Relaxed structures from a DFT study of an O vacancy near the interface of amorphous Al2O3 on bixbyite In2O3(001)

They can include metastable forms and reference structures, such as a clean host or a free molecule. Learned potentials proposed many of the starting structures, and made any amorphous part.

A reaction's end (Al44H2In48O137), relaxed in r2SCAN:
231
Lattice="10.1571 0 0 0 10.1571 0 0 0 26.5713" pbc="T T T"
O 1.884 4.365 0.068
O 6.401 4.043 0.199
H 3.625 6.454 0.317
O 3.861 9.459 0.359
In 0.116 4.925 1.036
In 7.809 2.728 1.142
In 2.676 7.754 1.11
In 0.192 9.853 1.134
In 2.707 2.8 1.223
In 5.181 5.565 1.241
In 7.597 7.725 1.157
In 5.266 0.561 1.256
O 9.282 1.253 2.126
O 6.307 9.093 2.149
O 4.152 4.056 2.228
O 1.164 6.402 2.174
O 1.699 9.157 2.443
O 8.742 4.147 2.478
O 6.753 6.336 2.509
O 9.068 8.652 2.479
O 3.638 1.341 2.55
O 6.469 1.743 2.636
O 1.355 3.644 2.645
O 3.982 6.809 2.717
In 7.801 0.133 3.336
In 2.634 5.242 3.392
In 9.963 2.695 3.681
In 0.456 7.744 3.685
In 4.894 2.709 3.757
In 5.528 7.777 3.755
In 2.662 0.175 4.026
In 7.772 5.238 4.042
O 1.337 1.729 4.841
O 6.428 3.696 4.832
O 9.077 6.819 4.821
O 4.002 8.797 4.837
O 8.728 1.285 4.881
O 3.643 4.142 4.945
O 1.688 6.365 4.936
O 6.793 9.212 4.887
O 1.231 9.126 5.218
O 4.096 1.376 5.294
O 9.196 4.047 5.264
O 6.341 6.445 5.283
In 0.14 0.516 6.229
In 7.767 2.715 6.233
In 2.661 7.8 6.237
In 7.753 7.795 6.241
In 5.216 10.001 6.24
In 2.679 2.717 6.253
In 5.216 4.914 6.256
In 0.134 5.593 6.251
O 6.333 1.386 7.201
O 1.258 4.062 7.23
O 4.094 6.459 7.211
O 9.184 9.136 7.199
O 1.709 1.292 7.597
O 6.798 4.141 7.575
O 8.732 6.378 7.582
O 6.407 8.775 7.65
O 3.632 9.223 7.582
O 9.109 1.749 7.654
O 4.02 3.684 7.702
O 1.335 6.834 7.681
In 7.754 0.185 8.417
In 2.679 5.263 8.45
In 0.496 2.716 8.776
In 5.573 2.725 8.792
In 4.861 7.811 8.766
In 9.951 7.803 8.782
In 2.674 0.184 9.126
In 7.768 5.263 9.109
O 4.017 1.751 9.945
O 9.12 3.684 9.884
O 6.417 6.845 9.851
O 1.327 8.778 9.909
O 6.796 1.301 9.955
O 1.716 4.144 10.004
O 3.637 6.397 9.983
O 8.722 9.233 9.956
O 6.373 4.083 10.326
O 4.09 9.169 10.34
O 1.25 1.384 10.373
O 9.194 6.452 10.354
In 5.2 0.548 11.331
In 7.797 2.73 11.287
In 0.147 4.898 11.315
In 5.256 5.63 11.292
In 2.685 7.837 11.31
In 7.73 7.809 11.293
In 0.121 10.012 11.318
In 2.681 2.7 11.355
O 4.142 4.055 12.18
O 6.286 9.15 12.242
O 1.244 6.445 12.346
O 9.188 1.39 12.389
O 6.431 1.833 12.632
O 6.811 6.381 12.625
O 8.771 4.134 12.661
O 4.033 6.896 12.699
O 9.099 8.781 12.663
O 1.686 9.209 12.669
O 1.376 3.669 12.78
O 3.629 1.331 12.859
In 7.678 0.152 13.431
In 2.745 5.289 13.393
In 4.941 2.772 13.84
In 0.411 7.75 13.805
In 10.003 2.748 13.934
In 5.519 7.764 13.937
In 7.893 5.327 14.169
In 2.563 0.09 14.28
O 3.912 4.332 14.83
O 8.944 6.988 14.902
O 6.981 8.98 14.882
O 4.162 9.074 15.012
O 1.08 1.44 15.101
O 6.744 3.592 15.068
O 8.695 1.134 15.202
O 5.818 1.282 15.179
O 2.121 6.298 15.238
O 6.135 6.178 15.278
O 9.371 4.173 15.378
O 1.119 8.927 15.435
Al 7.276 2.025 15.781
Al 8 8.086 15.935
Al 4.786 0.196 16.063
Al 10.146 0.187 16.096
Al 6.008 4.735 16.231
O 3.359 1.207 16.3
Al 3.107 4.969 16.292
O 1.657 3.909 16.447
Al 1.733 7.35 16.647
Al 1.918 2.115 16.755
Al 0.1 4.791 16.755
O 9.136 9.063 16.913
O 4.65 4.072 17.151
O 0.2 6.518 17.246
O 7.052 7.629 17.346
O 7.466 4.876 17.369
O 0.62 1.094 17.538
O 7.353 2.089 17.547
O 5.662 9.985 17.515
O 3.063 6.244 17.574
O 1.452 8.566 17.972
Al 9.858 8.102 18.322
Al 8.026 3.504 18.411
O 9.798 3.966 18.366
Al 7.463 6.303 18.379
O 2.43 2.783 18.51
Al 5.882 8.431 18.459
Al 4.155 3.19 18.584
Al 6.559 0.863 18.7
O 4.207 8.204 18.929
O 5.948 6.473 19.228
Al 0.75 0.672 19.266
Al 3.822 6.391 19.279
Al 2.596 8.727 19.275
O 5.032 1.8 19.379
O 8.778 6.942 19.411
Al 1.095 3.552 19.453
O 6.843 9.418 19.56
O 9.746 9.482 19.613
O 6.918 3.899 19.705
O 4.21 4.55 19.693
O 2.447 0.244 19.756
O 7.73 1.446 20.041
O 2.205 7.213 20.063
O 0.276 2.135 20.177
O 1.818 4.689 20.591
Al 5.904 5.258 20.605
Al 8.235 9.829 20.648
Al 3.958 0.951 20.754
Al 6.482 2.547 20.916
O 4.382 6.32 21.181
Al 8.509 6.795 21.221
Al 1.566 6.285 21.4
O 3.088 2.367 21.453
Al 3.615 4.153 21.453
Al 9.264 2.241 21.574
O 5.559 1.189 21.743
O 7.27 5.684 21.679
O 3.767 9.449 21.746
O 5.431 3.904 21.776
O 7.872 8.377 21.778
O 10.015 6.145 21.918
O 9.14 0.514 22.02
O 7.765 2.948 22.098
Al 4.024 7.696 22.2
O 0.191 3.344 22.504
O 2.349 7.306 22.685
Al 1.857 2.693 22.811
O 1.484 0.839 22.864
O 2.758 4.342 23.002
Al 6.936 4.199 23.091
Al 2.95 10.089 23.172
Al 9.978 4.938 23.313
Al 6.962 8.314 23.346
Al 10.143 0.027 23.381
Al 5.717 1.181 23.499
O 5.261 7.737 23.474
O 0.118 8.52 23.917
O 6.899 10.021 24.007
O 4.083 0.891 24.108
O 8.465 4.696 24.116
O 6.143 2.733 24.187
O 6.162 5.372 24.153
O 0.998 5.757 24.412
O 7.989 7.4 24.422
Al 1.717 7.619 24.416
O 1.652 2.848 24.593
O 2.559 9.225 24.604
O 9.479 0.997 24.764
Al 4.894 6.344 24.847
Al 2.353 4.532 24.889
H 3.311 6.87 24.858
Al 7.53 5.822 25.236
Al 7.928 0.328 25.407
O 4.113 4.658 25.351
Al 9.487 7.769 25.42
Al 0.422 2.161 25.628
Al 5.255 3.298 25.613
Al 3.201 0.415 25.74
O 6.095 6.757 26.236
O 0.996 7.869 26.204
O 8.685 9.14 26.339
O 4.188 1.999 26.407
O 6.944 1.147 26.547
O 8.827 6.327 26.519
O 1.543 1.053 26.561
O 9.525 3.173 26.551

A reaction's end (Al44H2In48O137), relaxed in r2SCAN:
231
Lattice="10.1571 0 0 0 10.1571 0 0 0 26.5713" pbc="T T T"
O 6.475 4.143 0.072
O 1.894 4.405 0.154
O 3.853 9.663 0.37
In 2.803 7.702 0.872
In 7.848 2.749 1.115
In 0.101 4.964 1.103
In 0.252 9.818 1.074
In 5.31 0.658 1.246
In 7.608 7.783 1.18
In 2.711 2.81 1.261
In 5.301 5.541 1.319
O 9.325 1.256 2.069
O 6.308 9.144 2.144
O 4.202 4.061 2.218
O 1.193 6.415 2.154
O 1.766 9.139 2.382
O 8.735 4.145 2.484
O 6.824 6.371 2.54
O 9.098 8.68 2.459
O 3.675 1.383 2.551
O 6.515 1.797 2.618
O 4.041 6.804 2.571
O 1.37 3.665 2.673
In 7.839 0.15 3.316
In 2.664 5.276 3.365
In 0.508 7.766 3.643
In 9.982 2.686 3.677
In 5.542 7.801 3.737
In 4.921 2.719 3.779
In 2.677 0.161 3.978
In 7.81 5.252 4.075
O 1.361 1.72 4.825
O 6.453 3.708 4.838
O 9.12 6.839 4.811
O 4.016 8.783 4.814
O 8.749 1.292 4.865
O 3.665 4.156 4.928
O 1.729 6.379 4.919
O 6.816 9.228 4.871
O 1.254 9.131 5.2
O 4.11 1.368 5.282
O 9.223 4.049 5.263
O 6.352 6.46 5.276
In 0.164 0.513 6.219
In 2.692 2.718 6.235
In 7.787 2.718 6.235
In 0.165 5.607 6.236
In 2.675 7.808 6.234
In 7.777 7.807 6.227
In 5.232 10 6.229
In 5.231 4.926 6.256
O 6.349 1.387 7.195
O 1.274 4.064 7.218
O 4.106 6.463 7.212
O 9.203 9.141 7.196
O 1.723 1.295 7.59
O 9.124 1.745 7.643
O 6.808 4.141 7.572
O 8.744 6.378 7.571
O 6.421 8.776 7.641
O 3.647 9.228 7.574
O 4.031 3.682 7.689
O 1.349 6.839 7.674
In 7.766 0.185 8.412
In 2.689 5.26 8.443
In 0.506 2.717 8.767
In 5.577 2.719 8.785
In 4.871 7.813 8.762
In 9.957 7.798 8.777
In 2.678 0.18 9.121
In 7.777 5.26 9.101
O 6.42 6.837 9.846
O 4.021 1.745 9.941
O 9.121 3.672 9.878
O 1.33 8.772 9.911
O 6.796 1.291 9.956
O 1.721 4.14 9.998
O 3.639 6.394 9.979
O 8.724 9.227 9.953
O 6.375 4.075 10.319
O 9.196 6.447 10.35
O 4.09 9.162 10.34
O 1.25 1.376 10.37
In 5.199 0.541 11.333
In 7.787 2.719 11.286
In 0.143 4.886 11.307
In 5.25 5.616 11.283
In 2.683 7.828 11.31
In 7.728 7.803 11.286
In 0.12 10.006 11.318
In 2.682 2.69 11.352
O 4.144 4.04 12.18
O 6.282 9.139 12.247
O 9.178 1.376 12.391
O 1.234 6.434 12.353
O 8.757 4.123 12.648
O 6.8 6.375 12.615
O 6.426 1.82 12.65
O 4.026 6.88 12.697
O 9.092 8.775 12.661
O 1.675 9.19 12.683
O 1.362 3.653 12.767
O 3.623 1.307 12.855
In 7.671 0.132 13.442
In 2.737 5.275 13.384
In 0.395 7.741 13.808
In 4.921 2.741 13.86
In 9.992 2.73 13.921
In 5.516 7.752 13.931
In 7.869 5.314 14.15
In 2.569 0.062 14.287
O 3.826 4.258 14.824
O 8.915 6.983 14.887
O 6.971 8.967 14.906
O 4.154 9.03 15.013
O 1.063 1.403 15.085
O 6.712 3.573 15.088
O 8.681 1.121 15.215
O 5.799 1.239 15.215
O 9.33 4.158 15.346
O 6.111 6.16 15.267
O 2.126 6.28 15.255
O 1.11 8.889 15.472
Al 7.251 2.002 15.784
Al 7.987 8.066 15.961
Al 4.78 0.125 16.094
Al 10.132 0.165 16.095
O 3.349 1.159 16.274
Al 6.018 4.743 16.251
Al 3.047 4.93 16.286
O 1.596 3.863 16.425
Al 1.915 2.079 16.718
Al 0.052 4.776 16.719
Al 1.669 7.314 16.664
O 9.131 9.054 16.936
O 4.63 4.095 17.128
O 0.11 6.505 17.208
O 7.45 4.871 17.397
O 7.059 7.597 17.381
O 0.638 1.06 17.53
O 7.3 2.051 17.554
O 2.841 6.116 17.648
O 5.562 9.878 17.598
O 1.467 8.478 18.062
O 9.757 3.931 18.315
Al 7.993 3.468 18.404
Al 7.584 6.306 18.413
Al 9.862 8.111 18.36
O 2.455 2.76 18.466
Al 4.172 3.187 18.552
Al 5.847 8.282 18.592
Al 6.518 0.801 18.704
O 4.141 7.961 19.008
Al 0.768 0.674 19.26
Al 1.093 3.574 19.333
O 5.029 1.809 19.381
Al 3.336 6.184 19.403
O 6.218 6.585 19.435
Al 2.605 8.69 19.384
O 8.903 6.927 19.459
O 6.812 9.403 19.607
O 9.742 9.512 19.609
O 6.937 3.897 19.727
O 4.283 4.547 19.661
O 2.472 0.246 19.769
O 7.736 1.444 20.035
O 0.313 2.166 20.144
O 1.871 4.883 20.23
O 2.136 7.325 20.386
Al 5.944 5.289 20.605
Al 8.238 9.806 20.649
Al 3.935 0.987 20.76
Al 6.464 2.543 20.902
O 4.282 6.213 21.256
Al 8.562 6.757 21.255
Al 3.694 4.213 21.423
Al 9.21 2.241 21.479
O 3.093 2.45 21.475
O 5.519 1.199 21.726
Al 1.667 6.121 21.665
O 5.443 3.918 21.785
O 7.312 5.644 21.758
O 7.897 8.345 21.788
O 3.741 9.445 21.783
O 9.152 0.528 21.983
O 10.056 6.109 22.007
O 7.73 2.903 22.107
Al 3.978 7.682 22.203
O 0.111 3.365 22.426
Al 1.773 2.778 22.717
O 2.453 4.61 22.672
O 1.484 0.907 22.886
O 2.434 7.283 22.974
Al 6.962 4.203 23.08
Al 2.931 10.111 23.202
Al 6.973 8.305 23.338
Al 10.117 0.1 23.372
Al 9.95 4.918 23.37
Al 5.719 1.199 23.474
O 5.235 7.704 23.499
O 0.016 8.582 23.893
O 6.945 10.059 23.915
O 4.092 0.905 24.102
O 6.105 2.757 24.145
O 8.458 4.63 24.176
O 6.152 5.297 24.219
O 7.905 7.323 24.438
O 1.604 3.039 24.506
O 0.913 5.841 24.522
Al 1.565 7.788 24.502
O 2.502 9.313 24.669
O 9.475 1.069 24.76
Al 4.977 6.407 24.858
Al 2.214 4.67 25.026
O 3.984 4.868 25.176
Al 7.906 0.393 25.374
Al 7.511 5.689 25.355
Al 9.344 7.794 25.413
Al 5.23 3.471 25.496
Al 0.424 2.25 25.596
Al 3.206 0.582 25.736
H 6.095 8.999 25.718
H 5.396 9.081 25.96
O 0.809 8.043 26.227
O 4.172 2.201 26.333
O 6.062 6.72 26.297
O 8.565 9.177 26.302
O 1.568 1.185 26.51
O 6.94 1.251 26.497
O 9.543 3.263 26.531
O 8.793 6.339 26.557

A reaction's end (Al44H2In48O137), relaxed in r2SCAN:
231
Lattice="10.1571 0 0 0 10.1571 0 0 0 26.5713" pbc="T T T"
O 1.887 4.367 0.071
O 6.402 4.043 0.202
H 3.629 6.454 0.321
O 3.864 9.46 0.362
In 0.119 4.926 1.039
In 7.811 2.729 1.145
In 2.679 7.755 1.113
In 0.195 9.853 1.136
In 2.709 2.801 1.226
In 5.185 5.565 1.245
In 7.599 7.726 1.16
In 5.268 0.561 1.259
O 9.285 1.253 2.128
O 4.155 4.057 2.231
O 1.167 6.403 2.177
O 6.309 9.093 2.152
O 1.702 9.157 2.446
O 8.745 4.147 2.48
O 6.757 6.337 2.512
O 9.071 8.652 2.482
O 3.64 1.341 2.553
O 6.472 1.743 2.639
O 1.357 3.645 2.647
O 3.985 6.809 2.72
In 7.804 0.133 3.339
In 2.637 5.242 3.395
In 9.965 2.695 3.684
In 0.459 7.744 3.687
In 4.897 2.709 3.76
In 5.531 7.778 3.758
In 2.664 0.176 4.029
In 7.775 5.238 4.045
O 1.34 1.729 4.844
O 6.431 3.696 4.835
O 9.08 6.819 4.824
O 4.005 8.797 4.84
O 8.73 1.285 4.883
O 3.646 4.142 4.948
O 1.691 6.365 4.939
O 6.796 9.213 4.89
O 1.234 9.127 5.221
O 4.098 1.376 5.297
O 9.199 4.047 5.266
O 6.343 6.445 5.286
In 0.142 0.517 6.232
In 7.77 2.715 6.236
In 2.663 7.8 6.24
In 7.756 7.795 6.243
In 5.218 10.002 6.243
In 2.682 2.718 6.255
In 5.219 4.914 6.259
In 0.137 5.593 6.254
O 6.336 1.386 7.204
O 1.261 4.062 7.233
O 4.097 6.459 7.214
O 9.187 9.136 7.201
O 1.711 1.292 7.599
O 6.801 4.141 7.578
O 8.734 6.379 7.585
O 3.635 9.224 7.585
O 9.112 1.749 7.657
O 4.023 3.684 7.705
O 1.338 6.834 7.683
O 6.41 8.775 7.652
In 7.757 0.185 8.419
In 2.682 5.263 8.452
In 0.499 2.716 8.779
In 5.575 2.725 8.795
In 4.863 7.812 8.769
In 9.953 7.804 8.785
In 2.677 0.184 9.129
In 7.771 5.263 9.112
O 4.02 1.751 9.947
O 9.123 3.685 9.887
O 6.42 6.845 9.854
O 1.33 8.778 9.911
O 6.799 1.301 9.958
O 1.719 4.145 10.007
O 3.64 6.398 9.986
O 8.724 9.234 9.959
O 6.376 4.083 10.329
O 4.092 9.169 10.343
O 1.253 1.384 10.376
O 9.197 6.453 10.357
In 5.203 0.549 11.334
In 7.799 2.73 11.29
In 0.15 4.899 11.317
In 5.258 5.63 11.295
In 2.688 7.838 11.312
In 7.732 7.809 11.296
In 0.123 10.012 11.321
In 2.683 2.7 11.358
O 4.145 4.055 12.183
O 6.289 9.151 12.245
O 1.247 6.446 12.349
O 9.191 1.391 12.392
O 6.434 1.834 12.635
O 6.813 6.381 12.628
O 8.774 4.135 12.664
O 4.036 6.897 12.702
O 9.101 8.782 12.666
O 1.689 9.209 12.672
O 1.379 3.669 12.783
O 3.631 1.331 12.862
In 7.681 0.153 13.434
In 2.747 5.29 13.396
In 4.943 2.773 13.843
In 0.413 7.751 13.807
In 10.005 2.748 13.937
In 5.521 7.765 13.94
In 7.895 5.328 14.172
In 2.565 0.091 14.283
O 3.914 4.332 14.833
O 8.946 6.989 14.905
O 6.984 8.981 14.885
O 4.164 9.075 15.016
O 1.083 1.441 15.105
O 6.746 3.593 15.071
O 8.697 1.135 15.205
O 5.82 1.283 15.182
O 2.123 6.299 15.241
O 6.136 6.179 15.281
O 9.374 4.174 15.381
O 1.121 8.928 15.438
Al 7.278 2.026 15.783
Al 8.002 8.087 15.938
Al 4.788 0.197 16.066
Al 10.148 0.188 16.099
Al 6.011 4.736 16.234
O 3.361 1.208 16.305
Al 3.109 4.97 16.295
O 1.659 3.91 16.45
Al 1.735 7.351 16.65
Al 1.92 2.116 16.758
Al 0.102 4.792 16.758
O 9.138 9.065 16.916
O 4.652 4.073 17.154
O 0.202 6.519 17.249
O 7.054 7.63 17.349
O 7.468 4.877 17.372
O 0.622 1.095 17.541
O 5.664 9.985 17.518
O 7.355 2.09 17.55
O 3.065 6.245 17.577
O 1.454 8.567 17.975
Al 9.86 8.103 18.325
Al 8.028 3.505 18.414
O 9.8 3.967 18.369
Al 7.465 6.304 18.382
O 2.432 2.784 18.513
Al 5.885 8.431 18.462
Al 4.157 3.191 18.587
Al 6.561 0.864 18.703
O 4.209 8.205 18.932
O 5.951 6.474 19.23
Al 0.752 0.673 19.269
Al 3.824 6.392 19.282
Al 2.598 8.728 19.278
O 5.033 1.802 19.382
O 8.78 6.943 19.415
Al 1.097 3.553 19.455
O 6.845 9.419 19.563
O 9.748 9.483 19.616
O 6.92 3.901 19.708
O 4.213 4.551 19.696
O 2.449 0.246 19.759
O 7.731 1.447 20.043
O 2.206 7.214 20.066
O 0.278 2.137 20.18
O 1.82 4.691 20.593
Al 5.905 5.259 20.607
Al 8.237 9.831 20.651
Al 3.961 0.952 20.757
Al 6.484 2.549 20.919
O 4.385 6.322 21.183
Al 8.511 6.796 21.224
Al 1.569 6.287 21.404
O 3.09 2.368 21.456
Al 3.616 4.154 21.456
Al 9.266 2.243 21.577
O 5.561 1.191 21.746
O 7.272 5.685 21.682
O 3.769 9.451 21.749
O 5.433 3.905 21.779
O 7.874 8.378 21.781
O 10.018 6.146 21.921
O 9.141 0.516 22.023
O 7.767 2.949 22.1
Al 4.026 7.697 22.203
O 0.193 3.346 22.506
O 2.352 7.306 22.688
Al 1.858 2.694 22.813
O 1.486 0.841 22.866
O 2.759 4.344 23.004
Al 6.938 4.201 23.094
Al 2.952 10.091 23.175
Al 9.981 4.939 23.316
Al 6.964 8.315 23.349
Al 10.145 0.028 23.383
Al 5.719 1.183 23.502
O 5.263 7.737 23.477
O 0.12 8.521 23.919
O 6.9 10.022 24.01
O 4.085 0.893 24.11
O 8.467 4.698 24.119
O 6.145 2.734 24.19
O 6.165 5.373 24.155
O 1.001 5.759 24.415
O 7.991 7.401 24.425
Al 1.719 7.621 24.418
O 1.654 2.849 24.595
O 2.56 9.227 24.607
O 9.481 0.998 24.766
Al 2.355 4.533 24.891
Al 4.895 6.344 24.851
H 3.315 6.876 24.862
Al 7.532 5.824 25.239
Al 7.93 0.329 25.41
O 4.115 4.657 25.352
Al 9.489 7.77 25.423
Al 0.424 2.162 25.631
Al 5.257 3.298 25.615
Al 3.203 0.417 25.742
O 6.098 6.757 26.239
O 0.998 7.871 26.206
O 8.687 9.141 26.341
O 4.19 2 26.409
O 6.946 1.148 26.549
O 8.83 6.328 26.522
O 1.545 1.054 26.563
O 9.528 3.174 26.554

A reaction's end (Al44In48O137), relaxed in r2SCAN:
229
Lattice="10.1571 0 0 0 10.1571 0 0 0 26.5713" pbc="T T T"
O 6.498 4.192 0.047
O 1.895 4.401 0.141
O 3.98 9.618 0.264
In 2.829 7.731 0.876
In 7.855 2.756 1.109
In 0.111 4.962 1.096
In 0.26 9.811 1.064
In 5.331 0.644 1.23
In 2.732 2.814 1.243
In 7.613 7.784 1.18
In 5.292 5.576 1.3
O 9.337 1.253 2.059
O 4.219 4.072 2.201
O 1.201 6.412 2.151
O 6.326 9.146 2.155
O 1.795 9.143 2.359
O 3.692 1.373 2.525
O 8.747 4.144 2.478
O 6.825 6.367 2.532
O 9.115 8.679 2.453
O 6.528 1.801 2.606
O 4.045 6.819 2.576
O 1.388 3.659 2.663
In 7.853 0.152 3.312
In 2.673 5.276 3.357
In 0.52 7.763 3.636
In 9.996 2.685 3.667
In 5.555 7.803 3.741
In 4.934 2.721 3.76
In 2.693 0.165 3.969
In 7.819 5.251 4.067
O 1.374 1.72 4.818
O 6.464 3.708 4.832
O 9.129 6.839 4.805
O 4.027 8.787 4.813
O 8.763 1.295 4.858
O 3.677 4.155 4.916
O 1.74 6.379 4.915
O 6.83 9.231 4.873
O 1.265 9.132 5.184
O 4.124 1.371 5.267
O 9.234 4.049 5.255
O 6.365 6.46 5.273
In 0.176 0.512 6.212
In 2.704 2.719 6.226
In 7.798 2.719 6.229
In 5.241 4.925 6.249
In 0.174 5.607 6.23
In 2.685 7.809 6.228
In 7.789 7.807 6.225
In 5.242 10.004 6.226
O 6.359 1.389 7.191
O 1.285 4.064 7.213
O 4.116 6.462 7.207
O 9.216 9.141 7.192
O 1.733 1.295 7.584
O 9.133 1.745 7.637
O 6.817 4.141 7.567
O 8.754 6.377 7.568
O 6.431 8.776 7.638
O 3.656 9.229 7.57
O 4.041 3.682 7.682
O 1.359 6.84 7.669
In 7.776 0.186 8.408
In 2.698 5.26 8.438
In 0.514 2.717 8.762
In 5.585 2.719 8.781
In 4.879 7.813 8.758
In 9.966 7.797 8.775
In 2.685 0.18 9.117
In 7.784 5.259 9.098
O 6.427 6.836 9.843
O 4.027 1.746 9.938
O 9.128 3.67 9.875
O 1.337 8.772 9.91
O 8.732 9.226 9.95
O 6.803 1.29 9.953
O 1.728 4.14 9.994
O 3.646 6.394 9.976
O 6.381 4.075 10.315
O 9.203 6.446 10.347
O 4.096 9.162 10.337
O 1.256 1.375 10.365
In 5.205 0.541 11.33
In 2.687 2.69 11.349
In 7.793 2.717 11.284
In 0.148 4.884 11.305
In 5.255 5.614 11.28
In 2.689 7.827 11.308
In 7.733 7.802 11.283
In 0.125 10.005 11.316
O 4.148 4.039 12.18
O 6.287 9.138 12.245
O 9.182 1.374 12.391
O 1.238 6.433 12.35
O 6.43 1.819 12.649
O 8.761 4.123 12.647
O 6.803 6.374 12.613
O 4.029 6.879 12.695
O 9.096 8.773 12.659
O 1.678 9.188 12.683
O 1.365 3.651 12.765
O 3.624 1.306 12.854
In 7.675 0.13 13.441
In 2.739 5.274 13.383
In 0.397 7.737 13.807
In 4.921 2.739 13.859
In 9.995 2.73 13.92
In 5.518 7.752 13.929
In 7.869 5.312 14.149
In 2.568 0.061 14.286
O 3.826 4.259 14.825
O 8.915 6.98 14.886
O 6.972 8.965 14.905
O 4.154 9.03 15.01
O 1.061 1.399 15.086
O 6.709 3.571 15.087
O 8.679 1.118 15.216
O 5.798 1.236 15.214
O 9.326 4.153 15.347
O 6.111 6.158 15.265
O 2.119 6.277 15.256
O 1.107 8.885 15.474
Al 7.25 2 15.783
Al 7.986 8.061 15.962
Al 4.778 0.124 16.092
Al 10.128 0.161 16.096
Al 6.013 4.741 16.249
O 3.347 1.158 16.275
Al 3.041 4.928 16.287
O 1.591 3.859 16.425
Al 1.912 2.075 16.72
Al 0.046 4.771 16.722
Al 1.66 7.311 16.666
O 9.127 9.051 16.939
O 4.625 4.093 17.129
O 0.101 6.501 17.212
O 7.445 4.868 17.398
O 7.055 7.594 17.382
O 0.633 1.056 17.532
O 7.294 2.049 17.555
O 2.833 6.113 17.649
O 5.558 9.876 17.598
O 1.457 8.474 18.067
O 9.751 3.925 18.318
Al 7.986 3.465 18.406
Al 7.577 6.303 18.415
Al 9.853 8.108 18.366
O 2.45 2.756 18.468
Al 4.167 3.183 18.552
Al 5.84 8.279 18.591
Al 6.513 0.798 18.703
O 4.134 7.958 19.008
Al 0.762 0.669 19.261
Al 1.087 3.567 19.335
O 5.024 1.806 19.385
Al 3.331 6.182 19.404
O 6.21 6.582 19.435
Al 2.599 8.686 19.386
O 8.892 6.927 19.466
O 6.803 9.4 19.608
O 9.733 9.511 19.618
O 6.928 3.895 19.728
O 4.275 4.544 19.662
O 2.467 0.243 19.769
O 7.729 1.442 20.035
O 0.307 2.159 20.147
O 1.863 4.876 20.234
O 2.131 7.32 20.388
Al 5.934 5.287 20.606
Al 8.224 9.804 20.653
Al 3.933 0.982 20.761
Al 6.457 2.539 20.904
O 4.277 6.21 21.256
Al 8.547 6.76 21.263
Al 3.686 4.209 21.423
Al 9.201 2.239 21.479
O 3.088 2.445 21.473
O 5.521 1.19 21.732
Al 1.656 6.115 21.665
O 5.434 3.915 21.787
O 7.296 5.646 21.765
O 7.878 8.348 21.8
O 3.732 9.441 21.779
O 9.121 0.528 21.996
O 10.043 6.104 22.007
O 7.725 2.908 22.103
Al 3.965 7.678 22.2
O 0.104 3.363 22.425
Al 1.765 2.771 22.714
O 2.448 4.605 22.676
O 1.463 0.902 22.871
O 2.423 7.275 22.973
Al 6.952 4.202 23.08
Al 2.911 10.11 23.189
Al 10.105 0.094 23.371
Al 9.935 4.912 23.37
Al 6.96 8.292 23.355
Al 5.701 1.193 23.485
O 5.221 7.703 23.5
O 0.002 8.575 23.886
O 6.878 10.02 23.987
O 4.061 0.927 24.076
O 6.102 2.755 24.143
O 8.445 4.617 24.177
O 6.136 5.289 24.235
O 7.907 7.296 24.428
O 1.602 3.03 24.502
O 0.899 5.837 24.519
Al 1.55 7.79 24.493
O 2.495 9.307 24.655
O 9.473 1.053 24.768
Al 4.979 6.433 24.855
Al 2.207 4.668 25.011
O 3.971 4.907 25.179
Al 7.904 0.377 25.384
Al 7.505 5.67 25.368
Al 9.336 7.775 25.409
Al 5.234 3.508 25.478
Al 0.437 2.233 25.599
Al 3.241 0.569 25.717
O 0.805 8.036 26.218
O 4.19 2.22 26.315
O 6.043 6.805 26.285
O 8.551 9.156 26.298
O 1.597 1.168 26.502
O 6.95 1.253 26.497
O 9.555 3.253 26.527
O 8.788 6.328 26.559
